Relaxed structures from a DFT study of the reaction N-HfCl(NH2)2* + NH3 → N-Hf(NH2)3* + HCl (co-reactant's ligand exchange; following N-H* + HfCl4 → N-HfCl3* + HCl and then N-HfCl3* + NH3 → N-HfCl2(NH2)* + HCl and then N-HfCl2(NH2)* + NH3 → N-HfCl(NH2)2* + HCl; the grafted Hf is bonded to one N and three NH2 of the surface) on β-Si3N4(0001) with 6.0 NH2 and 6.0 NH per nm²

They can include metastable forms and reference structures, such as a clean host or a free molecule. Learned potentials proposed many of the starting structures, and made any amorphous part.

A slab (H50HfN72Si45), relaxed in r2SCAN+rVV10 with the first 60 atoms held:
168
Lattice="13.1581 0 0 -6.5791 11.3953 0 0 0 25" pbc="T T F"
H 10.907 0.976 6
H 6.859 1.361 6
H 1.971 1.461 6
H 4.328 4.775 6
H 0.28 5.159 6
H 8.55 5.26 6
H -2.251 8.573 6
H 6.859 8.958 6
H 1.971 9.058 6
H 4.546 1.866 6.36
H -0.657 2.727 6.36
H 9.268 3.005 6.359
H -2.033 5.664 6.36
H 5.922 6.525 6.36
H 2.69 6.803 6.359
H 4.546 9.463 6.36
H -0.657 10.323 6.36
H -3.89 10.602 6.359
N 8.772 0 7.197
Si 10.487 0.212 7.197
Si 7.731 1.378 7.197
Si 1.52 2.207 7.197
N -0.203 2.392 7.197
N 4.609 2.426 7.197
N 8.752 2.779 7.197
N 2.193 3.798 7.197
Si 3.908 4.011 7.197
Si 1.152 5.177 7.197
Si 8.099 6.006 7.197
N -1.97 6.225 7.197
N 6.376 6.19 7.197
N 2.173 6.577 7.197
N -4.386 7.597 7.197
Si -2.672 7.809 7.197
Si 7.731 8.975 7.197
Si 1.52 9.804 7.197
N -0.203 9.989 7.197
N 4.609 10.023 7.197
N -4.406 10.375 7.197
N 4.386 0 8.649
N 10.985 1.02 8.649
N 1.97 1.372 8.649
N 6.782 1.406 8.649
Si 5.059 1.591 8.649
Si -1.152 2.42 8.649
Si 9.251 3.586 8.649
N -2.193 3.798 8.649
N 4.406 4.818 8.649
N 0.203 5.205 8.649
N 8.549 5.171 8.649
Si -1.52 5.39 8.649
Si 5.427 6.218 8.649
Si 2.672 7.384 8.649
N 4.386 7.597 8.649
N -2.173 8.617 8.649
N 1.97 8.969 8.649
N 6.782 9.003 8.649
Si 5.059 9.188 8.649
Si -1.152 10.017 8.649
Si -3.908 11.183 8.649
N 8.771 0.002 10.121
Si 10.489 0.206 10.1
Si 7.736 1.389 10.108
Si 1.511 2.205 10.104
N -0.217 2.387 10.101
N 4.613 2.412 10.1
N 8.766 2.789 10.092
N 2.189 3.797 10.118
Si 3.908 3.997 10.097
Si 1.159 5.187 10.101
Si 8.083 6.006 10.097
N -1.958 6.22 10.101
N 6.358 6.183 10.095
N 2.18 6.59 10.095
N 8.77 7.593 10.113
Si -2.67 7.805 10.095
Si 7.733 8.978 10.092
Si 1.502 9.807 10.092
N -0.223 9.981 10.117
N 4.611 10.014 10.09
N -4.402 10.38 10.096
Si 9.267 3.606 11.542
N 4.385 4.809 11.548
N 8.535 5.169 11.544
N 1.986 8.985 11.536
N 6.77 8.962 11.527
Si 5.062 9.175 11.538
N 10.988 1.008 11.557
N 1.975 1.38 11.56
N 6.798 1.408 11.566
Si 5.074 1.573 11.557
Si -1.153 2.407 11.569
N 0.223 5.23 11.559
Si -1.492 5.403 11.568
Si 5.406 6.197 11.55
Si 2.664 7.402 11.553
N -2.214 8.625 11.551
Si -1.146 10.002 11.622
Si -3.902 11.186 11.554
N -2.188 11.386 11.626
N -2.173 3.811 11.657
N 4.38 7.59 11.655
N 4.566 2.447 12.935
N 8.773 2.743 12.918
N 6.398 6.173 12.943
N 4.571 10.064 12.92
N -4.462 10.334 12.933
Si 10.455 0.23 13.014
Si 7.727 1.397 13.038
Si 1.555 2.223 13.011
N -0.149 2.409 12.966
Si 3.906 4.013 13.014
Si 1.148 5.172 13.024
Si 8.095 5.982 13.004
N -1.99 6.29 12.956
N 2.172 6.55 12.96
Si -2.738 7.811 12.966
Si 7.692 8.956 12.987
Si 1.487 9.836 12.956
N -0.197 9.931 13.034
N 8.751 0.005 13.144
N 2.202 3.813 13.13
N 8.721 7.58 13.115
H 9.515 2.71 13.613
H -0.481 3.124 13.615
H 2.962 6.438 13.598
H 6.054 6.838 13.632
H -2.292 5.659 13.694
H 4.38 9.434 13.688
H -4.626 11.014 13.69
H 4.904 1.989 13.778
H -2.976 9.623 14.208
N 10.868 1.094 14.44
N 1.947 1.299 14.44
N 4.331 4.893 14.44
N 0.173 5.074 14.445
N 8.674 5.192 14.428
H 1.783 7.997 14.387
N -2.413 8.786 14.409
N 6.724 8.924 14.428
N 6.826 1.534 14.486
N 1.78 9.012 14.487
H 11.819 1.362 14.632
H 8.418 4.226 14.569
H 5.306 5.094 14.604
H 6.199 9.764 14.632
H 2.912 1.306 14.752
H 6.61 2.465 14.812
H -0.233 5.953 14.774
H 2.557 9.311 15.058
H 1.339 1.48 15.227
H 0.701 4.673 15.211
H -2.883 8.339 15.192
H 7.244 8.635 15.246
Hf -0.446 9.629 15.189
H 7.064 0.906 15.259
H 10.303 0.957 15.264
H 3.863 4.583 15.28
H 8.582 5.726 15.281
N -0.436 7.708 16.023
H -2.911 10.759 16.03
N -1.906 10.873 16.033
H -1.259 7.238 16.38
N 0.773 10.743 16.509
H 4.888 0.264 16.631
H 1.773 10.653 16.631
H 0.324 7.469 16.651
H 0.41 11.181 17.348

A slab (H50HfN72Si45), relaxed in r2SCAN+rVV10 with the first 60 atoms held:
168
Lattice="13.1581 0 0 -6.5791 11.3953 0 0 0 25" pbc="T T F"
H 10.907 0.976 6
H 6.859 1.361 6
H 1.971 1.461 6
H 4.328 4.775 6
H 0.28 5.159 6
H 8.55 5.26 6
H -2.251 8.573 6
H 6.859 8.958 6
H 1.971 9.058 6
H 4.546 1.866 6.36
H -0.657 2.727 6.36
H 9.268 3.005 6.359
H -2.033 5.664 6.36
H 5.922 6.525 6.36
H 2.69 6.803 6.359
H 4.546 9.463 6.36
H -0.657 10.323 6.36
H -3.89 10.602 6.359
N 8.772 0 7.197
Si 10.487 0.212 7.197
Si 7.731 1.378 7.197
Si 1.52 2.207 7.197
N -0.203 2.392 7.197
N 4.609 2.426 7.197
N 8.752 2.779 7.197
N 2.193 3.798 7.197
Si 3.908 4.011 7.197
Si 1.152 5.177 7.197
Si 8.099 6.006 7.197
N -1.97 6.225 7.197
N 6.376 6.19 7.197
N 2.173 6.577 7.197
N -4.386 7.597 7.197
Si -2.672 7.809 7.197
Si 7.731 8.975 7.197
Si 1.52 9.804 7.197
N -0.203 9.989 7.197
N 4.609 10.023 7.197
N -4.406 10.375 7.197
N 4.386 0 8.649
N 10.985 1.02 8.649
N 1.97 1.372 8.649
N 6.782 1.406 8.649
Si 5.059 1.591 8.649
Si -1.152 2.42 8.649
Si 9.251 3.586 8.649
N -2.193 3.798 8.649
N 4.406 4.818 8.649
N 0.203 5.205 8.649
N 8.549 5.171 8.649
Si -1.52 5.39 8.649
Si 5.427 6.218 8.649
Si 2.672 7.384 8.649
N 4.386 7.597 8.649
N -2.173 8.617 8.649
N 1.97 8.969 8.649
N 6.782 9.003 8.649
Si 5.059 9.188 8.649
Si -1.152 10.017 8.649
Si -3.908 11.183 8.649
N 8.771 0.002 10.121
Si 10.489 0.206 10.1
Si 7.736 1.389 10.107
Si 1.511 2.205 10.104
N -0.217 2.387 10.101
N 4.613 2.412 10.1
N 8.766 2.789 10.092
N 2.189 3.796 10.118
Si 3.908 3.997 10.097
Si 1.159 5.187 10.101
Si 8.083 6.005 10.097
N -1.957 6.22 10.102
N 6.358 6.183 10.095
N 2.179 6.59 10.095
N 8.77 7.593 10.114
Si -2.67 7.805 10.095
Si 7.733 8.978 10.093
Si 1.502 9.808 10.092
N -0.223 9.981 10.117
N 4.612 10.014 10.09
N -4.402 10.38 10.095
Si 9.266 3.606 11.543
N 4.386 4.809 11.548
N 8.534 5.17 11.545
Si 5.405 6.197 11.55
N 1.986 8.985 11.535
N 6.77 8.963 11.527
Si 5.062 9.175 11.538
N 10.988 1.008 11.558
N 1.974 1.379 11.56
N 6.798 1.408 11.566
Si 5.075 1.573 11.557
Si -1.153 2.408 11.57
N 0.224 5.229 11.559
Si -1.492 5.404 11.569
Si 2.664 7.402 11.553
N -2.215 8.625 11.551
Si -1.146 10.001 11.622
Si -3.902 11.186 11.553
N -2.188 11.386 11.627
N -2.174 3.811 11.658
N 4.38 7.59 11.654
N 4.567 2.448 12.934
N 8.772 2.742 12.919
N 6.396 6.174 12.943
N 4.572 10.064 12.92
N -4.461 10.333 12.932
Si 10.454 0.23 13.014
Si 7.726 1.396 13.038
Si 1.555 2.223 13.012
N -0.149 2.41 12.967
Si 3.907 4.012 13.013
Si 1.149 5.171 13.024
Si 8.094 5.982 13.004
N -1.99 6.29 12.956
N 2.172 6.55 12.96
Si -2.739 7.811 12.967
Si 7.692 8.956 12.988
Si 1.486 9.835 12.956
N -0.198 9.928 13.034
N 8.751 0.004 13.143
N 2.203 3.812 13.129
N 8.72 7.58 13.115
H 9.515 2.708 13.613
H -0.48 3.127 13.615
H 2.961 6.441 13.599
H 6.051 6.838 13.632
H -2.289 5.661 13.697
H 4.381 9.434 13.688
H -4.619 11.014 13.69
H 4.892 1.983 13.779
H -2.975 9.624 14.21
N 10.868 1.092 14.441
N 1.947 1.299 14.439
N 4.332 4.891 14.441
N 0.177 5.076 14.446
N 8.668 5.192 14.431
H 1.782 7.999 14.392
N -2.413 8.786 14.41
N 6.724 8.925 14.429
N 6.826 1.527 14.487
N 1.781 9.014 14.486
H 11.816 1.371 14.629
H 8.416 4.223 14.562
H 5.308 5.087 14.606
H 6.199 9.765 14.633
H 2.906 1.316 14.766
H 6.607 2.457 14.815
H -0.217 5.959 14.777
H 2.557 9.314 15.059
H 1.32 1.444 15.218
H 0.705 4.669 15.209
H -2.883 8.338 15.193
H 7.245 8.636 15.246
Hf -0.446 9.629 15.189
H 7.071 0.902 15.26
H 10.302 0.961 15.264
H 3.864 4.576 15.28
H 8.547 5.72 15.284
N -0.437 7.709 16.024
H -2.909 10.753 16.042
N -1.905 10.878 16.028
H -1.26 7.216 16.348
N 0.775 10.733 16.516
H 4.89 0.268 16.629
H 1.774 10.639 16.641
H 0.309 7.48 16.671
H 0.411 11.17 17.354
